Relaxed structures from a DFT study of interstitial O in amorphous In-Ga oxide (In:Ga = 2:1)

They can include metastable forms and reference structures, such as a clean host or a free molecule. Learned potentials proposed many of the starting structures, and made any amorphous part.

A periodic cell (Ga24In48O109, charge -1, net moment 1 μB), relaxed in r2SCAN:
181
Lattice="13.2072 0 0 0 13.2072 0 0 0 13.2072" pbc="T T T"
O 13.045 4.051 0.169
Ga 12.584 7.855 0.233
O 9.967 11.399 0.207
O 4.604 12.194 0.197
Ga 1.167 0.365 0.278
O 4.917 7.858 0.293
O 12.708 1.321 0.44
O 0.717 9.216 0.367
In 1.763 5.271 0.541
In 5.615 5.885 0.618
Ga 11.459 4.818 0.749
In 11.222 12.996 0.678
O 9.644 1.198 0.966
O 3.892 4.668 0.965
O 6.835 9.846 0.953
O 11.415 9.327 1.136
In 8.056 11.521 1.06
O 12.042 6.491 1.441
Ga 3.539 11.438 1.443
In 7.275 2.934 1.533
O 7.222 4.962 1.609
O 2.237 7.109 1.589
O 1.753 12.06 1.57
O 5.394 1.894 1.71
O 9.219 7.499 1.693
O 1.913 1.463 1.764
In 0.02 10.582 1.824
O 3.537 9.634 1.865
In 13.147 2.696 2.102
In 5.543 8.895 2.189
In 3.473 3.067 2.262
O 11.214 3.85 2.294
O 1.466 4.159 2.37
Ga 9.96 9.091 2.37
O 11.965 12.017 2.421
O 7.178 12.742 2.549
O 9.023 10.573 2.74
O 5.821 6.923 2.851
In 10.076 1.975 2.999
Ga 2.342 0.172 3.092
In 7.961 6.324 3.063
O 3.985 12.259 3.11
Ga 11.587 6.692 3.181
O 12.016 1.425 3.261
O 8.173 2.651 3.288
In 2.385 8.418 3.289
In 5.596 0.615 3.432
O 0.541 9.339 3.385
O 11.021 8.384 3.771
O 3.533 1.504 3.871
O 3.705 4.287 4.014
O 5.98 9.833 3.979
In 1.569 5.221 4.233
O 10.136 5.894 4.156
In 8.217 11.867 4.186
O 9.746 0.117 4.368
O 12.854 6.164 4.377
O 8.363 7.982 4.352
In 12.051 12.824 4.359
O 1.083 12.925 4.354
In 4.932 6.034 4.604
O 2.95 6.843 4.552
O 0.095 3.525 4.837
O 7.067 5.277 4.869
O 3.115 9.674 4.898
O 5.98 2.142 4.958
In 4.646 11.133 4.951
In 11.436 4.436 5.111
In 12.559 9.184 5.092
Ga 7.049 8.973 5.239
O 6.304 12.684 5.183
O 9.955 2.983 5.288
In 7.796 3.287 5.303
Ga 9.871 7.452 5.301
In 4.049 2.867 5.546
O 11.748 11.009 5.545
O 8.136 10.421 5.698
In 1.9 0.274 6.13
O 6.134 7.539 6.066
O 11.956 0.599 6.231
O 0.903 8.233 6.157
In 9.876 0.995 6.306
O 3.66 12.484 6.268
O 2.226 2.285 6.443
O 11.28 7.99 6.418
Ga 6.216 0.856 6.529
Ga 0.781 3.382 6.529
O 4.5 4.867 6.475
O 1.395 5.166 6.504
Ga 2.552 8.963 6.453
Ga 7.259 6.079 6.718
O 8.983 6.698 6.797
O 5.435 10.248 6.832
O 7.908 1.614 6.86
O 11.695 5.233 7.204
In 13.098 6.812 7.244
O 7.525 4.188 7.307
O 4.977 2.075 7.383
In 10.855 10.847 7.447
O 9.305 12.287 7.406
In 7.4 11.256 7.512
In 2.995 5.858 7.627
O 3.583 7.887 7.625
O 2.233 10.266 7.811
O 1.005 13.025 7.944
O 12.974 2.917 7.972
In 4.14 11.392 8.021
O 6.031 12.833 8.026
O 7.582 9.275 8.132
O 12.687 10.01 8.143
In 12.339 0.937 8.241
In 5.542 4.14 8.187
O 10.274 1.689 8.339
In 5.659 8.444 8.269
O 6.354 6.26 8.428
In 10.13 7.085 8.44
Ga 0.78 11.228 8.43
Ga 11.786 4.127 8.734
In 8.438 2.834 8.837
O 1.453 6.7 8.856
O 10.306 9.303 8.916
O 11.514 12.326 9.052
O 12.069 7.246 9.214
In 4.919 1.106 9.336
O 10.047 4.32 9.328
O 3.912 4.974 9.252
O 4.298 9.837 9.517
In 9.607 13.131 9.498
In 2.599 8.593 9.573
O 3.523 12.579 9.593
O 6.245 2.813 9.651
Ga 12.083 9.14 9.739
O 3.087 2.093 9.839
O 8.261 11.521 9.841
In 8.443 9.278 10.007
In 1.786 0.483 10.152
O 9.077 7.076 10.227
O 0.793 11.749 10.21
O 12.931 1.046 10.365
O 8.397 1.325 10.441
O 12.62 4.417 10.382
O 6.449 8.216 10.352
In 7.135 6.261 10.494
O 0.679 8.835 10.454
In 0.297 6.339 10.594
O 7.96 4.33 10.858
Ga 3.8 5.651 10.949
Ga 12.146 12.442 10.919
O 5.651 0.052 11.002
O 11.767 10.469 11.149
Ga 7.175 12.196 11.141
Ga 9.795 4.287 11.198
O 3.222 7.361 11.201
In 4.264 11.442 11.303
Ga 3.067 2.874 11.519
Ga 6.363 3.391 11.453
O 6.191 10.692 11.489
O 10.556 0.035 11.552
O 5.494 5.165 11.616
O 2.47 4.626 11.729
In 12.637 2.636 11.812
O 10.476 2.742 11.89
In 0.815 10.444 11.856
O 4.774 2.515 12.114
O 11.292 8.055 12.114
O 8.866 9.281 12.078
O 2.459 0.042 12.163
O 1.56 2.063 12.205
O 2.866 10.164 12.158
Ga 9.149 1.329 12.27
In 6.494 8.841 12.374
O 0.644 6.705 12.567
O 7.325 6.858 12.639
Ga 10.62 9.908 12.563
O 10.254 5.334 12.659
In 9.372 7.239 12.736
O 13.059 12.159 12.735
O 7.673 12.986 12.743
O 7.38 2.417 12.758
In 5.652 0.787 13.033
In 2.843 8.306 13.183

A periodic cell (Ga24In48O109, charge -1, net moment 1 μB), relaxed in HSE06:
181
Lattice="13.2072 0 0 0 13.2072 0 0 0 13.2072" pbc="T T T"
O 13.057 4.05 0.155
Ga 12.584 7.849 0.238
O 9.963 11.38 0.21
O 4.579 12.215 0.196
Ga 1.158 0.352 0.303
O 4.935 7.856 0.291
O 12.717 1.311 0.445
O 0.7 9.225 0.357
In 1.764 5.274 0.533
In 5.594 5.88 0.585
Ga 11.466 4.812 0.72
In 11.231 12.97 0.66
O 9.669 1.156 0.965
O 3.886 4.665 0.987
O 6.849 9.836 0.952
In 8.061 11.514 1.074
O 11.411 9.325 1.156
O 12.028 6.482 1.438
In 7.237 2.961 1.545
O 2.236 7.128 1.545
Ga 3.535 11.45 1.455
O 7.171 4.981 1.612
O 1.749 12.063 1.578
O 5.4 1.884 1.715
O 9.198 7.495 1.707
O 1.908 1.466 1.78
In 0.006 10.561 1.833
O 3.548 9.639 1.86
In 13.136 2.694 2.087
O 11.214 3.821 2.24
In 5.548 8.903 2.181
In 3.457 3.072 2.277
O 1.453 4.161 2.369
Ga 9.959 9.079 2.382
O 11.999 12.036 2.411
O 7.17 12.722 2.563
O 9.026 10.566 2.747
O 5.803 6.948 2.878
In 10.079 1.969 2.963
Ga 2.34 0.182 3.106
In 7.913 6.338 3.06
O 3.974 12.262 3.122
Ga 11.598 6.664 3.184
O 12.011 1.447 3.285
O 8.203 2.692 3.262
In 2.386 8.416 3.272
In 5.591 0.608 3.434
O 0.547 9.334 3.391
O 11.023 8.356 3.771
O 3.548 1.51 3.867
O 3.693 4.28 4.028
O 5.953 9.82 3.98
In 1.557 5.209 4.237
O 10.161 5.867 4.164
In 8.219 11.868 4.182
O 8.362 7.972 4.346
O 9.733 0.12 4.365
O 12.871 6.162 4.374
In 12.053 12.833 4.353
O 1.086 12.958 4.377
O 2.937 6.828 4.504
In 4.915 6.032 4.606
O 0.083 3.546 4.874
O 7.058 5.276 4.861
O 3.113 9.655 4.899
O 5.989 2.147 4.95
In 4.638 11.121 4.963
In 12.551 9.167 5.09
In 11.428 4.43 5.159
Ga 7.041 8.965 5.221
O 6.281 12.692 5.18
O 9.945 2.989 5.317
In 7.799 3.291 5.292
Ga 9.871 7.423 5.279
In 4.063 2.869 5.547
O 11.735 10.989 5.511
O 8.097 10.431 5.68
In 1.918 0.28 6.147
O 6.14 7.54 6.068
O 0.887 8.243 6.177
O 11.915 0.524 6.256
In 9.861 0.989 6.298
O 3.642 12.453 6.281
O 2.233 2.289 6.428
O 11.274 7.965 6.411
Ga 6.217 0.858 6.526
Ga 0.795 3.39 6.548
O 4.5 4.869 6.48
O 1.414 5.168 6.521
Ga 2.541 8.968 6.459
Ga 7.258 6.078 6.717
O 8.982 6.691 6.78
O 5.423 10.251 6.842
O 7.904 1.618 6.852
O 11.719 5.233 7.218
O 7.517 4.185 7.299
In 13.115 6.803 7.252
O 4.98 2.071 7.383
In 10.88 10.919 7.426
O 9.283 12.278 7.414
In 7.39 11.253 7.497
In 3.004 5.856 7.644
O 3.57 7.88 7.625
O 2.239 10.27 7.815
O 1.005 13.043 7.947
O 12.954 2.908 7.96
In 4.141 11.385 8.035
O 6.032 12.831 8.02
O 7.571 9.296 8.141
O 12.691 10.068 8.122
In 12.324 0.938 8.243
In 5.55 4.139 8.186
O 10.256 1.647 8.325
In 5.663 8.447 8.274
O 6.355 6.261 8.427
In 10.14 7.209 8.372
Ga 0.807 11.247 8.436
Ga 11.785 4.13 8.742
In 8.447 2.816 8.816
O 1.449 6.691 8.868
O 10.315 9.365 8.883
O 11.502 12.345 9.066
O 12.068 7.293 9.197
In 4.937 1.098 9.339
O 10.052 4.231 9.346
O 3.925 4.973 9.251
O 4.297 9.815 9.507
In 9.593 13.124 9.513
O 6.261 2.814 9.645
In 2.608 8.581 9.578
O 3.527 12.564 9.61
Ga 12.098 9.187 9.7
O 3.112 2.07 9.855
O 8.26 11.525 9.875
In 8.456 9.282 9.997
O 9.079 7.108 10.135
In 1.787 0.49 10.156
O 0.789 11.762 10.214
O 12.939 1.058 10.363
O 12.63 4.43 10.371
O 6.463 8.217 10.352
O 0.692 8.869 10.422
O 8.432 1.352 10.456
In 7.167 6.274 10.476
In 0.261 6.359 10.581
O 7.963 4.352 10.875
Ga 3.809 5.646 10.948
Ga 12.151 12.448 10.919
O 5.659 0.048 11.004
O 11.77 10.458 11.146
Ga 9.792 4.26 11.205
O 3.225 7.356 11.203
Ga 7.164 12.171 11.171
In 4.26 11.442 11.316
Ga 3.09 2.863 11.531
Ga 6.388 3.391 11.452
O 6.164 10.682 11.512
O 10.563 0.03 11.562
O 5.502 5.169 11.617
O 2.507 4.614 11.748
In 12.658 2.631 11.817
O 10.503 2.748 11.933
In 0.808 10.442 11.85
O 4.802 2.51 12.115
O 8.868 9.264 12.061
O 2.855 10.165 12.148
O 2.423 0.059 12.166
O 1.576 2.062 12.2
O 11.268 8.051 12.152
Ga 9.173 1.336 12.282
In 6.517 8.833 12.371
O 0.617 6.693 12.547
O 10.258 5.341 12.638
O 7.343 6.857 12.618
Ga 10.617 9.895 12.56
O 13.053 12.15 12.727
O 7.397 2.429 12.781
In 9.371 7.234 12.772
O 7.653 12.973 12.764
In 5.664 0.784 13.035
In 2.869 8.321 13.17

A periodic cell (Ga24In48O109, charge -1, net moment 1 μB), relaxed in HSE06:
181
Lattice="13.2072 0 0 0 13.2072 0 0 0 13.2072" pbc="T T T"
Ga 1.217 0.375 0.225
O 13.045 4.045 0.221
Ga 12.601 7.904 0.243
O 9.966 11.374 0.2
O 4.381 12.348 0.177
O 4.959 7.892 0.307
O 0.733 9.275 0.362
O 12.722 1.314 0.467
In 1.775 5.292 0.558
In 5.629 5.931 0.627
In 11.268 12.948 0.619
Ga 11.501 4.871 0.795
O 9.665 1.091 0.943
O 3.932 4.717 1.006
O 6.86 9.884 0.953
O 11.445 9.38 1.146
In 8.081 11.556 1.074
O 12.021 6.556 1.444
In 7.21 3.031 1.544
Ga 3.49 11.478 1.516
O 2.248 7.144 1.564
O 1.718 12.079 1.641
O 1.95 1.47 1.719
O 5.401 1.913 1.709
O 7.217 5.041 1.655
O 9.19 7.588 1.721
O 3.566 9.668 1.843
In 0.018 10.589 1.859
In 13.172 2.66 2.083
In 5.581 8.937 2.194
In 3.497 3.111 2.279
O 11.264 3.891 2.354
O 1.496 4.146 2.36
Ga 9.992 9.161 2.375
O 11.995 12.073 2.418
O 7.163 12.765 2.546
O 9.031 10.626 2.751
O 5.846 6.992 2.912
In 9.961 1.752 2.953
Ga 2.336 0.228 3.104
In 7.975 6.4 3.119
O 3.983 12.297 3.135
O 8.177 2.673 3.244
Ga 11.589 6.807 3.187
O 11.952 1.507 3.311
In 2.407 8.441 3.286
In 5.594 0.658 3.438
O 0.571 9.361 3.407
O 11.048 8.469 3.761
O 3.542 1.552 3.854
O 3.73 4.316 4.027
O 6.008 9.858 3.992
O 10.127 5.942 4.108
In 1.583 5.229 4.228
In 8.163 11.867 4.192
O 12.84 6.061 4.255
O 9.7 0.106 4.377
In 12.072 12.865 4.367
O 1.081 13.035 4.381
In 11.432 4.234 4.539
O 2.955 6.845 4.497
O 8.396 7.991 4.471
In 4.938 6.068 4.634
O 0.146 3.501 4.799
O 7.078 5.298 4.91
O 3.146 9.656 4.914
O 5.981 2.19 4.953
In 4.651 11.141 4.957
In 12.578 9.224 5.118
O 6.275 12.732 5.161
O 9.935 2.994 5.26
In 7.807 3.316 5.297
Ga 7.054 9.004 5.295
Ga 9.897 7.398 5.395
O 11.76 11.049 5.531
In 4.055 2.91 5.555
O 8.108 10.481 5.722
O 6.139 7.552 6.099
In 1.928 0.328 6.158
O 11.898 0.604 6.239
O 0.922 8.237 6.157
In 9.852 1.03 6.309
O 11.374 7.957 6.346
O 3.651 12.498 6.251
O 2.228 2.337 6.428
Ga 6.213 0.886 6.519
Ga 0.761 3.423 6.511
O 4.485 4.901 6.498
O 1.383 5.192 6.49
Ga 2.559 8.971 6.485
O 7.898 1.647 6.835
Ga 7.274 6.103 6.754
O 5.436 10.278 6.812
O 9.014 6.669 6.889
In 13.078 6.871 7.286
O 4.976 2.096 7.38
O 7.542 4.196 7.352
In 10.858 10.922 7.429
O 9.281 12.335 7.421
O 11.707 5.321 7.481
In 7.399 11.276 7.555
In 2.96 5.864 7.665
O 3.566 7.884 7.671
O 2.257 10.303 7.8
O 0.983 13.056 7.923
O 13 2.903 7.965
In 4.144 11.412 7.995
O 6.022 12.859 8.008
O 7.541 9.291 8.11
O 12.705 10.077 8.097
In 12.319 0.945 8.234
In 5.54 4.153 8.191
O 10.246 1.715 8.35
In 5.647 8.456 8.279
Ga 0.812 11.26 8.411
O 6.345 6.258 8.459
In 10.188 6.505 8.569
Ga 11.904 4.087 8.843
In 8.441 2.847 8.854
O 1.415 6.7 8.869
O 10.321 9.489 8.9
O 11.483 12.368 9.052
In 4.919 1.107 9.326
O 3.887 4.93 9.252
O 12.004 7.322 9.289
O 10.121 4.345 9.42
O 4.341 9.849 9.461
In 9.562 13.123 9.5
O 3.497 12.595 9.556
O 6.236 2.817 9.657
In 2.643 8.627 9.69
Ga 12.045 9.202 9.665
O 8.185 11.531 9.839
O 3.105 2.063 9.886
In 8.531 9.174 9.907
In 1.777 0.5 10.215
O 9.076 7.027 10.209
O 0.791 11.787 10.196
O 12.907 1.067 10.347
O 6.497 8.24 10.358
O 0.66 8.866 10.408
O 8.425 1.368 10.455
O 12.706 4.417 10.469
In 7.12 6.27 10.52
In 0.254 6.437 10.598
O 7.967 4.327 10.859
Ga 12.139 12.456 10.885
O 5.617 0.056 11.003
Ga 3.787 5.559 10.961
O 3.222 7.26 11.21
O 11.793 10.479 11.158
Ga 7.099 12.144 11.151
Ga 9.773 4.26 11.293
In 4.164 11.427 11.257
Ga 6.364 3.385 11.456
O 10.54 0.016 11.552
Ga 3.047 2.804 11.58
O 5.505 5.149 11.622
O 6.055 10.726 11.614
O 2.496 4.546 11.814
In 0.828 10.457 11.832
In 12.688 2.633 11.85
O 10.504 2.731 11.939
O 2.857 9.908 11.86
O 8.862 9.263 12.01
O 1.554 1.854 12.12
O 4.775 2.502 12.147
O 11.257 8.057 12.178
O 2.457 12.639 12.216
Ga 9.178 1.313 12.259
In 6.549 8.872 12.366
Ga 10.608 9.901 12.526
O 0.628 6.713 12.577
O 7.335 6.864 12.642
O 10.226 5.322 12.742
O 13.086 12.21 12.68
O 7.631 12.969 12.735
O 7.386 2.444 12.792
In 9.367 7.247 12.801
In 5.697 0.808 13.027
In 2.884 8.281 13.159

A periodic cell (Ga24In48O109, charge -2), relaxed in r2SCAN:
181
Lattice="13.2072 0 0 0 13.2072 0 0 0 13.2072" pbc="T T T"
Ga 1.245 0.354 0.174
O 13.026 4.046 0.229
Ga 12.611 7.925 0.231
O 9.957 11.363 0.218
O 4.93 7.902 0.302
O 0.773 9.285 0.332
O 4.638 12.287 0.342
O 12.735 1.286 0.458
In 1.774 5.289 0.557
In 5.635 5.944 0.638
In 11.255 12.944 0.645
Ga 11.483 4.872 0.811
O 9.656 1.114 0.949
O 6.865 9.869 0.938
O 3.931 4.731 0.994
O 11.472 9.382 1.13
In 8.059 11.558 1.063
O 12.036 6.559 1.44
In 7.246 3.036 1.552
O 7.261 5.048 1.638
O 2.239 7.136 1.597
Ga 3.565 11.497 1.555
O 1.768 12.085 1.626
O 1.973 1.473 1.709
O 5.406 1.956 1.748
O 9.217 7.596 1.707
In 0.045 10.625 1.811
O 3.562 9.677 1.86
In 13.193 2.65 2.064
In 5.574 8.941 2.192
In 3.503 3.108 2.265
O 11.236 3.886 2.371
O 1.497 4.15 2.36
Ga 10.005 9.184 2.35
O 11.976 12.048 2.447
O 7.183 12.796 2.545
O 9.024 10.629 2.747
O 5.848 6.978 2.884
In 9.996 1.801 2.958
Ga 2.333 0.23 3.1
In 7.998 6.405 3.107
Ga 11.588 6.829 3.177
O 3.989 12.309 3.196
O 11.987 1.498 3.299
O 8.177 2.663 3.272
In 2.402 8.456 3.291
O 0.562 9.384 3.384
In 5.603 0.665 3.454
O 11.041 8.49 3.758
O 3.526 1.556 3.878
O 3.733 4.328 4.014
O 6.029 9.877 3.987
O 10.122 5.962 4.104
In 1.591 5.241 4.225
In 8.186 11.88 4.2
O 12.834 6.083 4.265
O 9.727 0.123 4.377
In 12.078 12.867 4.378
O 1.088 13.01 4.378
O 2.961 6.864 4.529
O 8.386 8.006 4.459
In 11.444 4.272 4.576
In 4.946 6.078 4.633
O 0.159 3.497 4.785
O 7.085 5.301 4.901
O 3.139 9.682 4.912
O 5.983 2.19 4.968
In 4.658 11.155 4.973
In 12.581 9.248 5.105
O 6.312 12.731 5.182
O 9.95 3.004 5.266
In 7.811 3.315 5.309
Ga 7.057 9.021 5.306
Ga 9.89 7.431 5.387
O 11.748 11.067 5.548
In 4.048 2.913 5.555
O 8.164 10.467 5.726
O 6.138 7.546 6.085
O 0.922 8.226 6.114
In 1.949 0.326 6.156
O 11.934 0.666 6.228
In 9.871 1.038 6.318
O 3.688 12.511 6.299
O 11.359 7.987 6.352
Ga 6.216 0.88 6.543
O 2.227 2.344 6.455
Ga 0.746 3.414 6.511
O 4.493 4.892 6.49
O 1.363 5.192 6.484
Ga 2.563 8.949 6.468
Ga 7.278 6.096 6.746
O 5.478 10.284 6.784
O 7.904 1.649 6.856
O 9.011 6.681 6.879
O 7.545 4.202 7.348
In 13.077 6.881 7.279
O 4.968 2.092 7.386
O 11.687 5.325 7.445
In 10.813 10.857 7.43
O 9.273 12.338 7.401
O 3.577 7.849 7.597
In 7.396 11.264 7.553
In 2.955 5.854 7.651
O 2.247 10.276 7.799
O 0.976 13.025 7.897
O 13.001 2.913 7.982
In 4.159 11.371 8.038
O 6.034 12.863 8.039
O 7.563 9.252 8.078
O 12.683 10.005 8.067
In 12.337 0.934 8.249
In 5.535 4.145 8.194
In 5.65 8.418 8.25
O 10.261 1.73 8.361
Ga 0.769 11.227 8.354
O 6.347 6.248 8.455
In 10.188 6.58 8.57
Ga 11.883 4.104 8.83
In 8.436 2.854 8.867
O 1.431 6.724 8.861
O 10.309 9.375 8.879
O 11.455 12.338 9.016
In 4.885 1.095 9.331
O 3.873 4.914 9.252
O 12.034 7.304 9.293
O 10.105 4.369 9.412
O 4.389 9.748 9.385
In 9.549 13.126 9.481
O 3.512 12.56 9.588
O 6.212 2.81 9.667
In 2.65 8.654 9.697
Ga 12.061 9.184 9.692
O 8.176 11.511 9.818
O 3.065 2.04 9.89
In 8.509 9.183 9.918
O 0.68 11.739 10.125
In 1.761 0.427 10.271
O 9.088 7.008 10.266
O 6.512 8.229 10.35
O 12.888 1.033 10.367
O 8.387 1.355 10.443
O 12.688 4.426 10.467
In 7.116 6.254 10.53
O 0.666 8.88 10.458
In 0.295 6.434 10.608
O 7.959 4.303 10.864
Ga 12.092 12.4 10.876
O 5.617 0.109 11.048
Ga 3.781 5.559 10.958
O 11.717 10.467 11.113
Ga 7.082 12.155 11.126
O 3.204 7.253 11.21
Ga 9.776 4.261 11.288
Ga 6.338 3.374 11.464
O 6.016 10.738 11.536
In 4.126 11.613 11.484
O 10.501 13.201 11.526
Ga 3.03 2.809 11.574
O 5.498 5.145 11.618
In 12.682 2.628 11.843
O 2.467 4.56 11.793
O 2.939 9.9 11.828
In 0.942 10.565 11.838
O 10.489 2.713 11.919
O 8.846 9.277 12.02
O 2.292 12.618 12.105
Ga 9.162 1.281 12.249
O 1.536 1.923 12.166
O 4.752 2.513 12.179
O 11.266 8.05 12.159
In 6.492 8.893 12.342
Ga 10.603 9.907 12.515
O 0.649 6.726 12.596
O 7.31 6.873 12.654
O 12.975 12.131 12.732
O 7.679 12.972 12.7
O 7.375 2.432 12.794
O 10.207 5.311 12.755
In 9.357 7.252 12.77
In 5.73 0.825 13.085
In 2.847 8.281 13.16

A periodic cell (Ga24In48O109, charge -2), relaxed in HSE06:
181
Lattice="13.2072 0 0 0 13.2072 0 0 0 13.2072" pbc="T T T"
Ga 1.254 0.364 0.18
O 13.031 4.041 0.222
Ga 12.606 7.928 0.231
O 9.957 11.355 0.218
O 4.955 7.909 0.306
O 0.758 9.292 0.323
O 4.628 12.318 0.356
O 12.745 1.277 0.458
In 1.78 5.301 0.549
In 5.629 5.95 0.62
In 11.276 12.918 0.634
Ga 11.497 4.881 0.791
O 9.68 1.069 0.939
O 6.87 9.881 0.931
O 3.938 4.739 1.013
O 11.473 9.391 1.141
In 8.066 11.565 1.071
O 12.015 6.567 1.434
In 7.217 3.066 1.562
O 2.246 7.16 1.552
Ga 3.567 11.506 1.568
O 1.773 12.088 1.631
O 1.966 1.48 1.721
O 7.225 5.071 1.656
O 9.196 7.608 1.72
O 5.413 1.959 1.754
In 0.051 10.61 1.821
O 3.585 9.684 1.866
In 13.184 2.649 2.048
In 5.595 8.951 2.192
In 3.498 3.12 2.276
O 11.256 3.887 2.343
O 1.495 4.154 2.348
Ga 10.011 9.186 2.357
O 12.012 12.062 2.441
O 7.186 12.793 2.554
O 9.024 10.629 2.749
In 9.97 1.741 2.935
O 5.848 7.007 2.921
Ga 2.334 0.24 3.105
In 7.979 6.42 3.122
O 8.207 2.697 3.244
Ga 11.579 6.815 3.175
O 3.983 12.311 3.21
O 11.963 1.515 3.302
In 2.41 8.454 3.276
O 0.575 9.379 3.389
In 5.598 0.663 3.453
O 11.048 8.478 3.75
O 3.541 1.563 3.866
O 3.728 4.322 4.026
O 6.02 9.871 3.994
O 10.119 5.947 4.097
In 1.575 5.229 4.223
O 12.826 6.048 4.234
In 8.174 11.875 4.199
O 9.708 0.118 4.377
In 12.089 12.876 4.376
O 1.092 13.044 4.392
In 11.435 4.227 4.511
O 2.947 6.845 4.478
O 8.394 7.993 4.485
In 4.932 6.076 4.637
O 0.151 3.499 4.793
O 7.079 5.296 4.911
O 3.148 9.659 4.911
O 5.992 2.196 4.959
In 4.654 11.145 4.985
In 12.573 9.236 5.099
O 6.29 12.741 5.173
O 9.943 3.01 5.28
In 7.816 3.316 5.3
Ga 7.056 9.018 5.307
Ga 9.894 7.391 5.398
O 11.753 11.056 5.53
In 4.059 2.913 5.553
O 8.13 10.483 5.723
O 6.146 7.546 6.097
O 0.909 8.23 6.125
In 1.963 0.324 6.167
O 11.902 0.624 6.237
In 9.861 1.039 6.313
O 11.374 7.955 6.331
O 3.669 12.479 6.311
O 2.231 2.34 6.433
Ga 6.219 0.882 6.538
Ga 0.752 3.413 6.508
O 4.489 4.89 6.496
O 1.369 5.187 6.487
Ga 2.554 8.947 6.468
O 7.904 1.652 6.84
Ga 7.279 6.091 6.752
O 5.467 10.291 6.796
O 9.02 6.653 6.892
In 13.075 6.889 7.292
O 4.971 2.09 7.382
O 7.54 4.191 7.356
In 10.832 10.905 7.42
O 9.266 12.336 7.407
O 11.71 5.336 7.502
O 3.56 7.83 7.583
In 7.392 11.265 7.559
In 2.947 5.845 7.658
O 2.246 10.274 7.794
O 0.967 13.027 7.885
O 12.989 2.9 7.963
O 6.036 12.866 8.031
O 7.546 9.267 8.087
O 12.683 10.038 8.06
In 4.152 11.352 8.052
In 12.33 0.93 8.244
In 5.535 4.144 8.195
In 5.65 8.409 8.247
O 10.249 1.715 8.352
Ga 0.785 11.233 8.359
O 6.349 6.244 8.46
In 10.196 6.523 8.578
Ga 11.899 4.085 8.848
In 8.442 2.847 8.855
O 1.417 6.712 8.871
O 10.31 9.448 8.87
O 11.451 12.358 9.024
In 4.895 1.086 9.329
O 3.879 4.924 9.251
O 12.015 7.332 9.3
O 10.116 4.339 9.429
O 4.372 9.703 9.365
In 9.54 13.122 9.485
O 3.522 12.548 9.595
O 6.214 2.812 9.664
In 2.643 8.632 9.694
Ga 12.052 9.212 9.668
O 8.159 11.53 9.825
O 3.081 2.018 9.905
In 8.526 9.166 9.896
O 0.687 11.749 10.126
O 9.083 7.012 10.221
In 1.766 0.427 10.281
O 12.901 1.042 10.361
O 8.415 1.378 10.446
O 6.527 8.23 10.354
O 0.675 8.897 10.433
O 12.707 4.418 10.47
In 7.125 6.262 10.531
In 0.263 6.441 10.601
O 7.959 4.314 10.871
Ga 12.1 12.407 10.872
Ga 3.786 5.565 10.959
O 5.616 0.115 11.053
O 11.728 10.463 11.115
Ga 7.064 12.143 11.139
O 3.206 7.258 11.219
Ga 9.767 4.243 11.301
Ga 6.348 3.375 11.462
O 5.983 10.739 11.545
In 4.114 11.639 11.513
O 10.503 13.194 11.52
Ga 3.041 2.805 11.579
O 5.504 5.154 11.617
In 12.694 2.623 11.847
O 2.498 4.558 11.81
O 2.928 9.925 11.848
In 0.927 10.555 11.827
O 10.502 2.713 11.942
O 8.846 9.268 11.996
O 2.295 12.642 12.107
Ga 9.183 1.272 12.248
O 1.542 1.932 12.169
O 4.764 2.518 12.181
O 11.24 8.056 12.187
In 6.513 8.902 12.335
Ga 10.597 9.905 12.506
O 0.609 6.706 12.581
O 7.321 6.877 12.647
O 10.208 5.317 12.746
O 12.98 12.136 12.71
O 7.667 12.967 12.706
O 7.375 2.445 12.815
In 9.352 7.254 12.8
In 5.74 0.837 13.085
In 2.883 8.307 13.153
